Relaxed structures: RbLiCdS2

In RbLiCdS2, a fraction x of the Cd atoms was replaced by Zn. Every composition used one cell of 15 atoms with 3 of these sites, and the atoms and the lattice relaxed.

RbLiCdS2 (F222), relaxed in HSE06 (VASP):
{"group": "F222", "cell": {"a": 5.947, "b": 5.951, "c": 13.963}, "sites": [["Cd", "4c", 0.25, 0.25, 0.25], ["Li", "4d", 0.25, 0.25, 0.75], ["Rb", "4a", 0, 0, 0], ["S", "8g", 0, 0, 0.3526]]}

RbLiCdS2 (started in F222), relaxed in PBEsol (Quantum ESPRESSO):
{"group": "I-4m2", "cell": {"a": 4.15, "c": 13.665}, "sites": [["Cd", "2d", 0, 0.5, 0.75], ["Li", "2c", 0, 0.5, 0.25], ["Rb", "2a", 0, 0, 0], ["S", "4e", 0, 0, 0.356]]}

RbLiCdS2 (started in F222), relaxed in r2SCAN (VASP):
{"group": "I-4m2", "cell": {"a": 4.197, "c": 13.855}, "sites": [["Cd", "2d", 0, 0.5, 0.75], ["Li", "2c", 0, 0.5, 0.25], ["Rb", "2a", 0, 0, 0], ["S", "4e", 0, 0, 0.354]]}

Rb3Li3ZnCd2S6 (F222), relaxed in PBEsol (Quantum ESPRESSO):
{"group": "F222", "cell": {"a": 5.774, "b": 13.575, "c": 17.33}, "sites": [["Cd", "8h", 0.25, 0.25, 0.0857], ["Li", "4c", 0.25, 0.25, 0.25], ["Li", "8h", 0.25, 0.25, 0.585], ["Rb", "4b", 0, 0, 0.5], ["Rb", "8g", 0, 0, 0.1679], ["S", "8f", 0, 0.143, 0], ["S", "16k", 0.0148, 0.1484, 0.6718], ["Zn", "4d", 0.25, 0.25, 0.75]]}

Rb3Li3ZnCd2S6 (F222), relaxed in r2SCAN (VASP):
{"group": "F222", "cell": {"a": 5.838, "b": 13.762, "c": 17.511}, "sites": [["Cd", "8h", 0.25, 0.25, 0.5858], ["Li", "4d", 0.25, 0.25, 0.75], ["Li", "8h", 0.25, 0.25, 0.0853], ["Rb", "4a", 0, 0, 0], ["Rb", "8g", 0, 0, 0.3321], ["S", "8f", 0, 0.1449, 0.5], ["S", "16k", 0.0149, 0.1504, 0.1719], ["Zn", "4c", 0.25, 0.25, 0.25]]}

Rb3Li3Zn2CdS6 (F222), relaxed in PBEsol (Quantum ESPRESSO):
{"group": "F222", "cell": {"a": 5.677, "b": 13.486, "c": 17.041}, "sites": [["Cd", "4d", 0.25, 0.25, 0.75], ["Li", "4c", 0.25, 0.25, 0.25], ["Li", "8h", 0.25, 0.25, 0.5821], ["Rb", "4b", 0, 0, 0.5], ["Rb", "8g", 0, 0, 0.1651], ["S", "8f", 0, 0.1519, 0], ["S", "16k", 0.0152, 0.1474, 0.3386], ["Zn", "8h", 0.25, 0.25, 0.0807]]}

Rb3Li3Zn2CdS6 (F222), relaxed in r2SCAN (VASP):
{"group": "F222", "cell": {"a": 5.736, "b": 13.68, "c": 17.223}, "sites": [["Cd", "4d", 0.25, 0.25, 0.75], ["Li", "4c", 0.25, 0.25, 0.25], ["Li", "8h", 0.25, 0.25, 0.5818], ["Rb", "4b", 0, 0, 0.5], ["Rb", "8g", 0, 0, 0.165], ["S", "8f", 0, 0.1539, 0], ["S", "16k", 0.0153, 0.1494, 0.3386], ["Zn", "8h", 0.25, 0.25, 0.0808]]}

RbLiZnS2 (F222), relaxed in HSE06 (VASP):
{"group": "F222", "cell": {"a": 5.658, "b": 5.664, "c": 13.686}, "sites": [["Li", "4d", 0.25, 0.25, 0.75], ["Rb", "4a", 0, 0, 0], ["S", "8g", 0, 0, 0.3466], ["Zn", "4c", 0.25, 0.25, 0.25]]}

RbLiZnS2 (started in F222), relaxed in PBEsol (Quantum ESPRESSO):
{"group": "I-4m2", "cell": {"a": 3.945, "c": 13.398}, "sites": [["Li", "2c", 0, 0.5, 0.25], ["Rb", "2a", 0, 0, 0], ["S", "4e", 0, 0, 0.3493], ["Zn", "2d", 0, 0.5, 0.75]]}

RbLiZnS2 (F222), relaxed in r2SCAN (VASP):
{"group": "F222", "cell": {"a": 5.633, "b": 5.634, "c": 13.593}, "sites": [["Li", "4d", 0.25, 0.25, 0.75], ["Rb", "4a", 0, 0, 0], ["S", "8g", 0, 0, 0.3472], ["Zn", "4c", 0.25, 0.25, 0.25]]}
